Relaxed point defects in SnCaTe2 (R-3m)

Each is one defect in a periodic cell, named by the atoms that it adds and removes. Nearby atoms may have rearranged, and its site needn't be the most stable one. Unless it was free, the lattice is the bulk crystal's, which may come from another functional.

One Te vacancy (Ca12Sn12Te23, charge +2), relaxed in r2SCAN+rVV10:
47
Lattice="-8.9819 2.5929 -7.4129 -2.2455 -9.075 -7.4129 -11.2274 1.2964 7.4129" pbc="T T T"
Ca -11.213 -3.718 -11.226
Te -6.752 -6.487 -9.29
Te -13.44 -2.604 -9.281
Te -8.993 -2.6 -9.29
Sn -17.998 -5.208 -7.474
Sn -11.237 -1.286 -7.403
Sn -9.001 2.582 -7.375
Sn -13.532 -5.135 -7.284
Sn -8.91 -5.141 -7.301
Te -15.666 -3.905 -5.601
Te -6.816 -3.93 -5.588
Te -13.551 -0.035 -5.592
Te -8.971 -7.787 -5.512
Te -4.447 -7.797 -5.466
Te -20.218 -3.894 -5.503
Te -11.234 -3.866 -5.511
Te -8.981 0.057 -5.459
Ca -11.387 1.209 -3.816
Ca -6.58 1.223 -3.812
Ca -15.718 -6.501 -3.694
Ca -11.231 -6.481 -3.717
Ca -6.728 -6.498 -3.693
Ca -17.983 -2.601 -3.687
Ca -13.467 -2.587 -3.687
Ca -8.993 -2.574 -3.692
Ca -4.478 -2.582 -3.688
Ca -15.712 1.305 -3.686
Te -13.473 -5.191 -1.863
Te -8.994 -5.193 -1.883
Te -15.738 -1.309 -1.869
Te -11.205 -1.271 -1.87
Te -6.729 -1.265 -1.867
Te -17.965 2.594 -1.866
Te -13.436 2.6 -1.87
Te -2.24 -1.296 -1.848
Sn -11.268 -3.907 -0.059
Sn -6.733 -3.885 -0.119
Sn -13.432 0.027 -0.063
Sn -15.681 -3.903 -0.043
Sn -17.959 0.04 -0.046
Sn -4.492 -0.008 0.006
Sn -8.979 -0.07 0.13
Te -13.492 -2.528 1.81
Te -8.971 -2.529 1.807
Te -15.676 1.254 1.806
Te -11.25 1.287 1.885
Ca -11.242 -1.283 3.719

One Te vacancy (Ca12Sn12Te23, charge -2, atomic moments summing to 1 μB), relaxed in r2SCAN+rVV10:
47
Lattice="-8.9819 2.5929 -7.4129 -2.2455 -9.075 -7.4129 -11.2274 1.2964 7.4129" pbc="T T T"
Ca -11.145 -3.831 -11.11
Te -6.7 -6.475 -9.226
Sn -11.119 -6.417 -9.17
Te -13.411 -2.588 -9.248
Te -8.957 -2.565 -9.217
Sn -13.212 -5.256 -7.433
Sn -4.558 -5.166 -7.369
Sn -17.875 -5.144 -7.361
Sn -11.154 -1.387 -7.377
Sn -6.752 -1.357 -7.368
Sn -15.684 -1.274 -7.314
Te -8.944 -7.771 -5.504
Te -4.448 -7.748 -5.483
Te -20.159 -3.852 -5.535
Te -11.209 -3.851 -5.497
Te -15.739 -3.835 -5.472
Te -6.648 -3.832 -5.486
Te -13.467 0.012 -5.508
Te -8.941 0.033 -5.482
Ca -11.157 -6.441 -3.704
Ca -6.709 -6.438 -3.718
Ca -13.434 -2.581 -3.684
Ca -8.93 -2.588 -3.716
Ca -4.439 -2.561 -3.658
Ca -15.693 1.333 -3.685
Ca -11.227 1.3 -3.707
Ca -6.647 1.342 -3.698
Ca -15.69 -6.439 -3.644
Ca -17.959 -2.583 -3.62
Te -8.924 -5.157 -1.852
Te -13.411 -5.168 -1.838
Te -15.681 -1.273 -1.815
Te -11.168 -1.262 -1.85
Te -2.182 -1.269 -1.831
Te -6.698 -1.246 -1.833
Te -17.916 2.64 -1.83
Te -13.409 2.623 -1.849
Sn -13.443 -7.756 -0.01
Sn -13.412 0.036 0.007
Sn -4.534 0.111 0.037
Sn -8.916 0.264 -0.026
Sn -11.15 -3.834 0.051
Te -8.949 -2.628 1.937
Te -13.413 -2.543 1.886
Te -15.651 1.333 1.887
Te -11.175 1.332 1.895
Ca -11.173 -1.296 3.769

One Te vacancy (Ca12Sn12Te23, charge +1, atomic moments summing to 0.4 μB), relaxed in r2SCAN+rVV10:
47
Lattice="-8.9819 2.5929 -7.4129 -2.2455 -9.075 -7.4129 -11.2274 1.2964 7.4129" pbc="T T T"
Ca -11.219 -3.796 -11.148
Te -6.742 -6.468 -9.289
Te -13.452 -2.6 -9.263
Te -8.973 -2.601 -9.284
Sn -17.969 -5.198 -7.433
Sn -13.366 -5.219 -7.414
Sn -9.071 -5.233 -7.431
Sn -11.232 -1.286 -7.409
Sn -8.991 2.588 -7.392
Te -15.656 -3.927 -5.614
Te -6.822 -3.936 -5.602
Te -13.511 -0.011 -5.564
Te -8.979 -7.776 -5.524
Te -4.46 -7.793 -5.475
Te -20.229 -3.9 -5.503
Te -11.229 -3.878 -5.524
Te -8.985 0.046 -5.47
Ca -15.716 -6.486 -3.703
Ca -11.232 -6.481 -3.705
Ca -6.73 -6.482 -3.698
Ca -17.953 -2.583 -3.735
Ca -13.476 -2.594 -3.703
Ca -8.979 -2.585 -3.7
Ca -4.51 -2.6 -3.712
Ca -11.323 1.244 -3.745
Ca -15.722 1.302 -3.7
Ca -6.652 1.26 -3.737
Te -13.473 -5.187 -1.864
Te -8.986 -5.189 -1.871
Te -15.728 -1.302 -1.865
Te -11.216 -1.288 -1.867
Te -6.732 -1.278 -1.853
Te -2.249 -1.299 -1.866
Te -17.963 2.592 -1.865
Te -13.453 2.597 -1.864
Sn -6.745 -3.894 -0.052
Sn -15.714 -3.89 -0.012
Sn -11.248 -3.885 -0.022
Sn -17.964 0.007 -0.012
Sn -13.447 0.018 -0.034
Sn -4.487 -0.002 0.002
Sn -8.961 0.104 0.007
Te -8.986 -2.506 1.795
Te -15.708 1.283 1.85
Te -13.486 -2.571 1.852
Te -11.238 1.294 1.874
Ca -11.231 -1.289 3.712

One Te vacancy (Ca12Sn12Te23, charge -1, atomic moments summing to 1.5 μB), relaxed in r2SCAN+rVV10:
47
Lattice="-8.9819 2.5929 -7.4129 -2.2455 -9.075 -7.4129 -11.2274 1.2964 7.4129" pbc="T T T"
Ca -11.149 -3.789 -11.118
Te -6.698 -6.46 -9.243
Te -13.413 -2.607 -9.229
Te -8.947 -2.572 -9.242
Sn -11.15 -6.436 -9.066
Sn -17.913 -5.175 -7.402
Sn -4.567 -5.156 -7.373
Sn -13.286 -5.139 -7.372
Sn -11.128 -1.358 -7.371
Sn -6.75 -1.371 -7.373
Sn -15.67 -1.267 -7.363
Te -8.951 -7.775 -5.516
Te -4.439 -7.749 -5.469
Te -20.163 -3.861 -5.505
Te -15.672 -3.855 -5.536
Te -11.215 -3.853 -5.511
Te -6.654 -3.836 -5.478
Te -13.466 0.012 -5.518
Te -8.938 0.043 -5.469
Ca -11.17 -6.447 -3.702
Ca -6.718 -6.443 -3.718
Ca -13.419 -2.572 -3.674
Ca -8.939 -2.593 -3.717
Ca -4.439 -2.561 -3.666
Ca -15.677 1.34 -3.674
Ca -11.249 1.286 -3.717
Ca -6.614 1.32 -3.704
Ca -15.689 -6.455 -3.643
Ca -17.945 -2.575 -3.634
Te -8.929 -5.159 -1.855
Te -13.417 -5.167 -1.834
Te -15.681 -1.274 -1.829
Te -11.154 -1.267 -1.834
Te -2.193 -1.275 -1.817
Te -6.714 -1.239 -1.815
Te -17.92 2.635 -1.83
Te -13.405 2.635 -1.834
Sn -13.445 -7.758 -0.009
Sn -11.2 -3.851 0.009
Sn -13.402 0.043 0.007
Sn -8.851 0.142 0.04
Sn -4.495 0.12 0.043
Te -8.932 -2.553 1.869
Te -13.42 -2.54 1.881
Te -15.653 1.323 1.881
Te -11.185 1.325 1.904
Ca -11.187 -1.286 3.769

One Te vacancy (Ca12Sn12Te23, charge -3, atomic moments summing to 0.5 μB), loosely relaxed in r2SCAN+rVV10:
47
Lattice="-8.9819 2.5929 -7.4129 -2.2455 -9.075 -7.4129 -11.2274 1.2964 7.4129" pbc="T T T"
Ca -11.172 -3.844 -11.068
Sn -11.102 -6.412 -9.253
Te -13.429 -2.546 -9.267
Te -6.688 -6.489 -9.219
Te -8.96 -2.547 -9.21
Sn -13.158 -5.247 -7.569
Sn -4.551 -5.169 -7.373
Sn -11.157 -1.398 -7.372
Sn -6.749 -1.346 -7.371
Sn -17.863 -5.128 -7.332
Sn -15.695 -1.281 -7.279
Te -8.934 -7.768 -5.501
Te -4.457 -7.753 -5.49
Te -20.174 -3.862 -5.518
Te -11.201 -3.843 -5.491
Te -6.644 -3.829 -5.486
Te -13.46 0.016 -5.489
Te -8.951 0.029 -5.489
Te -15.774 -3.822 -5.434
Ca -15.68 -6.439 -3.652
Ca -11.174 -6.45 -3.727
Ca -6.712 -6.439 -3.721
Ca -13.44 -2.587 -3.688
Ca -8.934 -2.59 -3.719
Ca -4.423 -2.553 -3.673
Ca -15.702 1.332 -3.69
Ca -11.203 1.315 -3.673
Ca -6.672 1.322 -3.657
Ca -17.976 -2.592 -3.592
Te -8.931 -5.161 -1.858
Te -11.178 -1.272 -1.86
Te -6.67 -1.285 -1.854
Te -13.425 2.62 -1.859
Te -13.406 -5.17 -1.835
Te -15.685 -1.274 -1.808
Te -2.181 -1.268 -1.826
Te -17.915 2.646 -1.828
Sn -8.882 0.303 -0.158
Sn -13.443 -7.755 -0.004
Sn -4.545 0.113 0.039
Sn -11.13 -3.832 0.079
Sn -13.373 0.058 0.053
Te -13.416 -2.555 1.897
Te -15.664 1.339 1.898
Te -11.204 1.315 1.932
Te -8.959 -2.666 1.976
Ca -11.17 -1.285 3.762

One Ca vacancy (Ca11Sn12Te24, charge -2), relaxed in r2SCAN+rVV10:
47
Lattice="-8.9819 2.5929 -7.4129 -2.2455 -9.075 -7.4129 -11.2274 1.2964 7.4129" pbc="T T T"
Ca -11.229 -3.891 -11.125
Te -11.213 -6.481 -9.286
Te -6.734 -6.494 -9.298
Te -13.468 -2.6 -9.295
Te -8.984 -2.596 -9.3
Sn -17.994 -5.185 -7.477
Sn -13.434 -5.192 -7.359
Sn -8.955 -5.172 -7.337
Sn -11.242 -1.374 -7.33
Te -8.983 -7.795 -5.551
Te -11.24 -3.883 -5.551
Te -4.492 -7.777 -5.539
Te -20.221 -3.897 -5.548
Te -15.72 -3.895 -5.546
Te -6.764 -3.907 -5.494
Te -13.446 0.012 -5.501
Te -8.98 -0.005 -5.539
Ca -15.692 -6.485 -3.713
Ca -6.758 -6.488 -3.711
Ca -17.978 -2.606 -3.717
Ca -13.469 -2.6 -3.712
Ca -8.993 -2.617 -3.709
Ca -4.488 -2.596 -3.711
Ca -15.718 1.294 -3.711
Ca -11.21 1.301 -3.704
Ca -6.734 1.289 -3.712
Te -13.467 -5.176 -1.873
Te -8.971 -5.192 -1.855
Te -15.738 -1.32 -1.923
Te -11.218 -1.307 -1.876
Te -6.733 -1.302 -1.883
Te -2.211 -1.286 -1.926
Te -17.948 2.58 -1.87
Te -13.469 2.594 -1.877
Sn -15.643 -3.918 -0.095
Sn -11.241 -3.929 -0.067
Sn -6.822 -3.942 -0.094
Sn -17.946 0.07 -0.097
Sn -13.384 0.046 0.079
Sn -8.966 0.027 0.058
Sn -4.565 0.02 0.086
Te -11.232 1.292 1.842
Te -13.472 -2.594 1.872
Te -8.987 -2.593 1.867
Te -15.719 1.297 1.871
Ca -11.21 -1.279 3.7
Sn -11.249 1.277 7.327

One Sn vacancy (Ca12Sn11Te24, charge -2), relaxed in r2SCAN+rVV10:
47
Lattice="-8.9819 2.5929 -7.4129 -2.2455 -9.075 -7.4129 -11.2274 1.2964 7.4129" pbc="T T T"
Ca -11.229 -3.92 -11.164
Te -11.216 -6.481 -9.302
Te -6.718 -6.485 -9.303
Te -13.468 -2.608 -9.29
Te -8.971 -2.583 -9.303
Sn -18.072 -5.195 -7.408
Sn -13.475 -5.172 -7.421
Sn -8.965 -5.178 -7.374
Sn -11.158 -1.205 -7.429
Te -4.512 -7.764 -5.552
Te -6.754 -3.894 -5.554
Te -13.46 0.005 -5.553
Te -8.983 -0.017 -5.56
Te -9.001 -7.762 -5.545
Te -20.167 -3.861 -5.522
Te -15.699 -3.893 -5.547
Te -11.224 -3.912 -5.545
Ca -11.196 1.312 -3.753
Ca -6.761 1.307 -3.753
Ca -15.684 -6.493 -3.67
Ca -11.247 -6.495 -3.671
Ca -6.726 -6.491 -3.726
Ca -17.94 -2.581 -3.718
Ca -13.461 -2.608 -3.694
Ca -8.984 -2.575 -3.728
Ca -4.504 -2.602 -3.707
Ca -15.716 1.307 -3.698
Te -13.463 -5.168 -1.864
Te -8.981 -5.188 -1.871
Te -15.693 -1.288 -1.869
Te -11.219 -1.271 -1.877
Te -6.743 -1.293 -1.877
Te -2.278 -1.325 -1.899
Te -17.931 2.581 -1.873
Te -13.442 2.578 -1.879
Sn -13.479 -0.009 -0.05
Sn -15.655 -3.985 -0.006
Sn -11.285 -3.983 0.007
Sn -6.73 -3.887 -0.007
Sn -8.969 -0.01 -0.006
Sn -4.368 0.01 -0.018
Sn -18.018 0.1 -0.006
Te -13.473 -2.602 1.881
Te -8.973 -2.573 1.865
Te -15.726 1.302 1.879
Te -11.229 1.298 1.877
Ca -11.216 -1.265 3.741

One interstitial Te atom (Ca12Sn12Te25, charge -2), loosely relaxed in r2SCAN+rVV10:
49
Lattice="-8.9819 2.5929 -7.4129 -2.2455 -9.075 -7.4129 -11.2274 1.2964 7.4129" pbc="T T T"
Sn -11.223 -6.465 -14.65
Ca -11.249 -3.935 -11.186
Te -11.255 -6.5 -9.401
Te -13.437 -2.433 -9.436
Te -6.888 -6.56 -9.33
Te -9.097 -2.713 -9.3
Sn -4.521 -5.304 -7.506
Sn -13.377 -5.089 -7.52
Sn -9.07 -5.251 -7.397
Sn -17.959 -5.137 -7.439
Sn -11.277 -1.299 -7.315
Te -6.844 -3.943 -5.69
Te -15.693 -3.828 -5.592
Te -4.569 -7.792 -5.477
Te -11.228 -3.89 -5.455
Te -20.07 -3.804 -5.479
Te -13.553 -0.041 -5.474
Te -9.028 -0.046 -5.492
Te -9.015 -7.761 -5.443
Ca -4.651 -2.66 -3.983
Ca -6.794 1.302 -3.779
Ca -11.21 -6.458 -3.705
Ca -6.736 -6.447 -3.704
Ca -15.785 -6.235 -3.701
Ca -17.919 -2.581 -3.661
Ca -8.959 -2.603 -3.707
Ca -11.297 1.257 -3.687
Ca -13.473 -2.586 -3.63
Ca -15.702 1.296 -3.625
Te -6.619 -1.333 -1.997
Te -13.459 -5.253 -1.909
Te -8.924 -5.154 -1.922
Te -11.158 -1.321 -1.865
Te -17.982 2.646 -1.887
Te -13.449 2.674 -1.869
Te -15.748 -1.32 -1.835
Te -2.221 -1.244 -1.107
Sn -6.686 -3.865 -0.142
Sn -18.042 0.028 -0.073
Sn -8.899 0.05 -0.087
Sn -11.209 -3.922 -0.026
Sn -4.551 -0.023 0.111
Sn -13.364 0.044 0.319
Te -10.854 1.575 1.509
Te -13.573 -2.99 1.575
Te -16.051 1.424 1.609
Te -8.914 -2.604 1.812
Te -13.307 0.005 3.178
Ca -10.959 -1.534 3.776

One interstitial Te atom (Ca12Sn12Te25, charge -1, atomic moments summing to 0.5 μB), relaxed in r2SCAN+rVV10:
49
Lattice="-8.9819 2.5929 -7.4129 -2.2455 -9.075 -7.4129 -11.2274 1.2964 7.4129" pbc="T T T"
Ca -11.205 -3.923 -11.172
Te -11.268 -6.508 -9.385
Te -13.41 -2.506 -9.425
Te -6.779 -6.526 -9.342
Te -9.027 -2.615 -9.341
Sn -13.408 -5.165 -7.511
Sn -17.963 -5.148 -7.486
Sn -9.061 -5.231 -7.44
Sn -22.298 -5.096 -7.274
Sn -11.248 -1.432 -7.325
Te -6.897 -3.979 -5.681
Te -15.696 -3.749 -5.674
Te -4.525 -7.746 -5.493
Te -11.243 -3.976 -5.456
Te -20.034 -3.786 -5.457
Te -13.544 -0.04 -5.515
Te -8.977 -0.039 -5.501
Te -9.085 -7.729 -5.448
Ca -4.732 -2.727 -4.007
Ca -15.767 -6.183 -3.909
Ca -6.759 1.332 -3.759
Ca -11.257 -6.491 -3.652
Ca -6.741 -6.499 -3.702
Ca -13.475 -2.577 -3.671
Ca -9 -2.591 -3.706
Ca -17.867 -2.543 -3.66
Ca -15.7 1.29 -3.673
Ca -11.279 1.267 -3.748
Te -6.639 -1.294 -2.008
Te -13.527 -5.234 -1.917
Te -8.929 -5.161 -1.933
Te -11.221 -1.294 -1.859
Te -18.02 2.568 -1.918
Te -13.46 2.589 -1.856
Te -15.685 -1.278 -1.815
Te -2.215 -1.249 -0.846
Sn -6.648 -3.848 -0.18
Sn -15.737 -3.974 -0.07
Sn -11.196 -3.914 -0.075
Sn -18.041 0.023 -0.071
Sn -8.943 0.048 -0.097
Sn -4.652 0.064 0.09
Sn -13.459 0.005 0.327
Te -13.495 -2.876 1.64
Te -15.966 1.423 1.649
Te -10.996 1.442 1.635
Te -8.84 -2.648 1.726
Ca -10.961 -1.503 3.505
Te -13.433 -0.004 3.718

One interstitial Ca atom (Ca13Sn12Te24, charge +2), relaxed in r2SCAN+rVV10:
49
Lattice="-8.9819 2.5929 -7.4129 -2.2455 -9.075 -7.4129 -11.2274 1.2964 7.4129" pbc="T T T"
Ca -11.254 -3.925 -11.091
Te -11.221 -6.482 -9.269
Te -6.733 -6.503 -9.272
Te -8.996 -2.587 -9.272
Te -13.477 -2.634 -9.225
Sn -4.504 -5.606 -7.582
Sn -7.114 -1.096 -7.582
Sn -22.434 -5.174 -7.398
Sn -8.972 -5.18 -7.371
Sn -13.426 -5.131 -7.391
Sn -15.766 -1.322 -7.363
Sn -11.306 -1.293 -7.405
Sn -17.955 -5.184 -7.322
Te -4.503 -7.781 -5.569
Te -15.722 -3.928 -5.566
Te -13.462 0.013 -5.565
Te -8.991 -0.007 -5.568
Te -8.982 -7.751 -5.534
Te -20.225 -3.894 -5.538
Te -11.203 -3.895 -5.535
Te -6.789 -3.917 -5.424
Ca -17.998 -2.613 -3.766
Ca -13.435 -2.619 -3.765
Ca -15.721 1.336 -3.759
Ca -15.71 -6.496 -3.699
Ca -11.191 -6.459 -3.71
Ca -6.748 -6.462 -3.672
Ca -8.969 -2.611 -3.672
Ca -11.221 1.301 -3.717
Ca -6.781 1.294 -3.676
Ca -4.475 -2.585 -3.43
Te -15.714 -1.308 -2.269
Te -13.465 -5.221 -1.87
Te -11.197 -1.267 -1.87
Te -17.983 2.612 -1.871
Te -13.43 2.602 -1.869
Te -9.009 -5.202 -1.817
Te -6.771 -1.284 -1.815
Te -2.201 -1.276 -1.796
Sn -13.067 0.231 -0.151
Sn -4.525 -0.068 0.006
Sn -8.91 0.014 0.022
Sn -11.222 -3.883 0.091
Ca -15.693 -1.276 0.611
Te -9.017 -2.572 1.846
Te -11.213 1.309 1.856
Te -13.433 -2.638 2.034
Te -15.745 1.363 2.035
Ca -11.233 -1.283 3.714

One interstitial Ca atom (Ca13Sn12Te24, charge +1, atomic moments summing to 0.5 μB), relaxed in r2SCAN+rVV10:
49
Lattice="-8.9819 2.5929 -7.4129 -2.2455 -9.075 -7.4129 -11.2274 1.2964 7.4129" pbc="T T T"
Ca -11.274 -3.944 -11.066
Te -11.228 -6.481 -9.236
Te -6.749 -6.498 -9.247
Te -13.491 -2.647 -9.202
Te -8.998 -2.599 -9.249
Sn -4.521 -5.513 -7.54
Sn -7.051 -1.152 -7.532
Sn -13.468 -5.21 -7.352
Sn -8.994 -5.195 -7.382
Sn -11.318 -1.306 -7.391
Sn -17.971 -5.225 -7.341
Sn -15.759 -1.313 -7.347
Te -9.007 -7.763 -5.555
Te -4.513 -7.784 -5.561
Te -15.757 -3.958 -5.574
Te -20.289 -3.926 -5.56
Te -11.22 -3.914 -5.557
Te -9 -0.019 -5.555
Te -6.653 -3.845 -5.534
Te -13.462 0.01 -5.53
Ca -18.087 -2.664 -3.814
Ca -13.49 -2.652 -3.778
Ca -15.771 1.302 -3.766
Ca -15.727 -6.493 -3.651
Ca -6.744 -6.405 -3.739
Ca -8.903 -2.649 -3.742
Ca -11.246 1.284 -3.661
Ca -11.123 -6.422 -3.626
Ca -6.815 1.292 -3.647
Ca -4.507 -2.599 -3.46
Te -15.845 -1.387 -2.313
Te -11.172 -1.457 -2.037
Te -13.567 2.7 -2.008
Te -17.988 2.6 -1.85
Te -13.474 -5.217 -1.846
Te -8.943 -5.171 -1.796
Te -6.791 -1.288 -1.787
Te -2.244 -1.302 -1.796
Sn -12.684 0.433 -0.291
Sn -4.545 -0.072 0.022
Sn -0.01 -0.006 -0.013
Sn -11.264 -3.873 0.066
Sn -9.022 0.023 0.055
Ca -15.346 -1.065 0.504
Te -9.062 -2.582 1.845
Te -13.413 -2.693 2.068
Te -15.788 1.414 2.079
Te -11.122 1.374 2.131
Ca -11.243 -1.292 3.757

One interstitial Sn atom (Ca12Sn13Te24, charge +4), relaxed in r2SCAN+rVV10:
49
Lattice="-8.9819 2.5929 -7.4129 -2.2455 -9.075 -7.4129 -11.2274 1.2964 7.4129" pbc="T T T"
Ca -11.304 -3.944 -11.102
Te -6.747 -6.582 -9.323
Te -9.07 -2.558 -9.319
Te -11.238 -6.49 -9.244
Te -13.484 -2.625 -9.217
Sn -4.509 -5.714 -7.616
Sn -7.201 -1.049 -7.608
Sn -9.062 -5.231 -7.47
Sn -22.43 -5.172 -7.397
Sn -17.939 -5.071 -7.405
Sn -13.442 -5.091 -7.353
Sn -11.327 -1.287 -7.396
Sn -15.728 -1.302 -7.327
Te -4.504 -7.829 -5.568
Te -9.04 0.02 -5.566
Te -8.942 -7.734 -5.549
Te -20.24 -3.902 -5.521
Te -15.748 -3.891 -5.494
Te -11.177 -3.871 -5.547
Te -6.713 -3.862 -5.473
Te -13.509 -0.016 -5.501
Ca -15.674 -6.524 -3.716
Ca -6.675 -6.484 -3.698
Ca -11.161 -6.444 -3.744
Ca -18.053 -2.642 -3.708
Ca -13.392 -2.642 -3.722
Ca -8.961 -2.539 -3.695
Ca -11.257 1.281 -3.692
Ca -6.824 1.256 -3.691
Ca -15.722 1.395 -3.724
Ca -4.467 -2.578 -3.396
Te -15.719 -1.297 -2.066
Te -13.43 -5.227 -1.874
Te -8.957 -5.176 -1.879
Te -17.971 2.647 -1.871
Te -11.173 -1.29 -1.844
Te -6.768 -1.296 -1.802
Te -2.191 -1.27 -1.807
Te -13.44 2.63 -1.847
Sn -13.013 0.262 -0.134
Sn -11.115 -3.93 0.01
Sn -4.533 -0.091 0.015
Sn -8.882 -0.018 0.062
Sn -15.72 -1.314 0.691
Te -13.502 -2.6 1.906
Te -9.001 -2.611 1.915
Te -15.747 1.264 1.897
Te -11.175 1.333 1.86
Ca -11.234 -1.234 3.702

One interstitial Sn atom (Ca12Sn13Te24, charge +2), relaxed in r2SCAN+rVV10:
49
Lattice="-8.9819 2.5929 -7.4129 -2.2455 -9.075 -7.4129 -11.2274 1.2964 7.4129" pbc="T T T"
Ca -11.246 -3.927 -11.076
Te -11.245 -6.495 -9.279
Te -6.717 -6.478 -9.252
Te -13.471 -2.607 -9.256
Te -8.966 -2.585 -9.253
Sn -4.502 -5.597 -7.544
Sn -7.103 -1.104 -7.534
Sn -8.984 -5.186 -7.364
Sn -13.44 -5.114 -7.406
Sn -15.75 -1.314 -7.372
Sn -11.311 -1.284 -7.427
Sn -17.952 -5.167 -7.311
Te -4.511 -7.783 -5.557
Te -15.709 -3.912 -5.566
Te -13.455 0.016 -5.573
Te -9.003 -0.011 -5.555
Te -8.979 -7.76 -5.544
Te -20.25 -3.907 -5.541
Te -11.21 -3.892 -5.546
Te -6.892 -3.969 -5.407
Ca -18.013 -2.62 -3.781
Ca -13.415 -2.624 -3.779
Ca -15.717 1.355 -3.774
Ca -15.686 -6.475 -3.683
Ca -11.174 -6.452 -3.702
Ca -6.753 -6.491 -3.652
Ca -11.242 1.289 -3.696
Ca -6.782 1.302 -3.663
Ca -9.005 -2.604 -3.647
Ca -4.476 -2.581 -3.575
Te -15.707 -1.302 -2.334
Te -13.457 -5.199 -1.851
Te -17.963 2.607 -1.85
Te -8.991 -5.195 -1.823
Te -11.237 -1.27 -1.838
Te -6.748 -1.292 -1.839
Te -2.217 -1.288 -1.831
Te -13.451 2.57 -1.838
Sn -13.106 0.208 -0.072
Sn -13.47 -7.777 0
Sn -4.519 -0.078 -0.015
Sn -8.903 -0.002 0.006
Sn -11.202 -3.892 0.101
Sn -15.731 -1.304 0.547
Te -8.998 -2.57 1.846
Te -11.202 1.317 1.869
Te -13.346 -2.664 2.035
Te -15.723 1.448 2.042
Ca -11.203 -1.273 3.729

One interstitial Sn atom (Ca12Sn13Te24, charge +3, atomic moments summing to 0.6 μB), relaxed in r2SCAN+rVV10:
49
Lattice="-8.9819 2.5929 -7.4129 -2.2455 -9.075 -7.4129 -11.2274 1.2964 7.4129" pbc="T T T"
Ca -11.274 -3.931 -11.086
Te -11.235 -6.489 -9.253
Te -6.733 -6.525 -9.281
Te -9.014 -2.574 -9.278
Te -13.479 -2.617 -9.231
Sn -4.504 -5.65 -7.578
Sn -7.146 -1.076 -7.567
Sn -22.448 -5.182 -7.41
Sn -9.018 -5.204 -7.414
Sn -17.946 -5.122 -7.36
Sn -13.441 -5.103 -7.379
Sn -11.319 -1.285 -7.411
Sn -15.737 -1.307 -7.345
Te -4.508 -7.801 -5.563
Te -9.019 0.002 -5.56
Te -8.959 -7.74 -5.546
Te -20.253 -3.909 -5.537
Te -15.731 -3.903 -5.533
Te -11.188 -3.882 -5.547
Te -13.481 0.001 -5.538
Te -6.795 -3.912 -5.428
Ca -18.044 -2.637 -3.752
Ca -13.397 -2.635 -3.755
Ca -15.718 1.381 -3.753
Ca -15.687 -6.5 -3.697
Ca -6.712 -6.485 -3.673
Ca -11.168 -6.447 -3.721
Ca -8.979 -2.572 -3.67
Ca -11.245 1.287 -3.692
Ca -6.8 1.278 -3.674
Ca -4.476 -2.583 -3.482
Te -15.717 -1.303 -2.246
Te -13.449 -5.215 -1.862
Te -17.97 2.624 -1.859
Te -8.971 -5.186 -1.848
Te -11.204 -1.278 -1.839
Te -6.758 -1.294 -1.819
Te -2.208 -1.285 -1.818
Te -13.443 2.598 -1.841
Sn -13.062 0.233 -0.106
Sn -4.525 -0.085 0.001
Sn -8.891 -0.01 0.034
Sn -11.162 -3.91 0.054
Sn -15.721 -1.304 0.603
Te -9.002 -2.592 1.878
Te -11.196 1.32 1.864
Te -13.423 -2.629 1.977
Te -15.735 1.36 1.978
Ca -11.222 -1.259 3.718

One interstitial Sn atom (Ca12Sn13Te24, charge +1, atomic moments summing to 0.6 μB), loosely relaxed in r2SCAN+rVV10:
49
Lattice="-8.9819 2.5929 -7.4129 -2.2455 -9.075 -7.4129 -11.2274 1.2964 7.4129" pbc="T T T"
Ca -11.229 -3.926 -11.06
Te -11.24 -6.486 -9.255
Te -13.464 -2.591 -9.258
Te -8.937 -2.626 -9.264
Te -6.684 -6.444 -9.233
Sn -4.408 -5.564 -7.464
Sn -7.114 -1.037 -7.479
Sn -8.94 -5.161 -7.381
Sn -13.444 -5.117 -7.425
Sn -15.744 -1.312 -7.38
Sn -11.266 -1.265 -7.413
Sn -8.991 2.548 -7.403
Sn -17.955 -5.191 -7.308
Te -8.971 -7.744 -5.557
Te -15.702 -3.917 -5.586
Te -11.19 -3.9 -5.563
Te -13.451 0.021 -5.574
Te -4.513 -7.819 -5.502
Te -20.269 -3.926 -5.541
Te -6.893 -3.982 -5.381
Te -9.098 0.056 -5.409
Ca -13.364 -2.658 -3.799
Ca -18.045 -2.645 -3.821
Ca -15.723 1.401 -3.793
Ca -15.689 -6.46 -3.673
Ca -11.155 -6.442 -3.706
Ca -4.469 -2.591 -3.706
Ca -6.745 -6.52 -3.626
Ca -9.019 -2.583 -3.633
Ca -11.281 1.294 -3.633
Ca -6.773 1.319 -3.635
Te -15.688 -1.318 -2.517
Te -13.43 -5.212 -1.869
Te -2.237 -1.298 -1.854
Te -17.944 2.651 -1.898
Te -8.978 -5.186 -1.824
Te -11.267 -1.286 -1.803
Te -6.725 -1.298 -1.85
Te -13.483 2.532 -1.789
Sn -4.497 -0.064 -0.009
Sn -8.901 -0.005 -0.011
Sn -13.17 0.122 0.04
Sn -11.219 -3.881 0.123
Sn -15.901 -1.287 0.292
Te -8.998 -2.565 1.833
Te -11.212 1.305 1.888
Te -13.308 -2.685 2.053
Te -15.729 1.479 2.055
Ca -11.188 -1.301 3.752
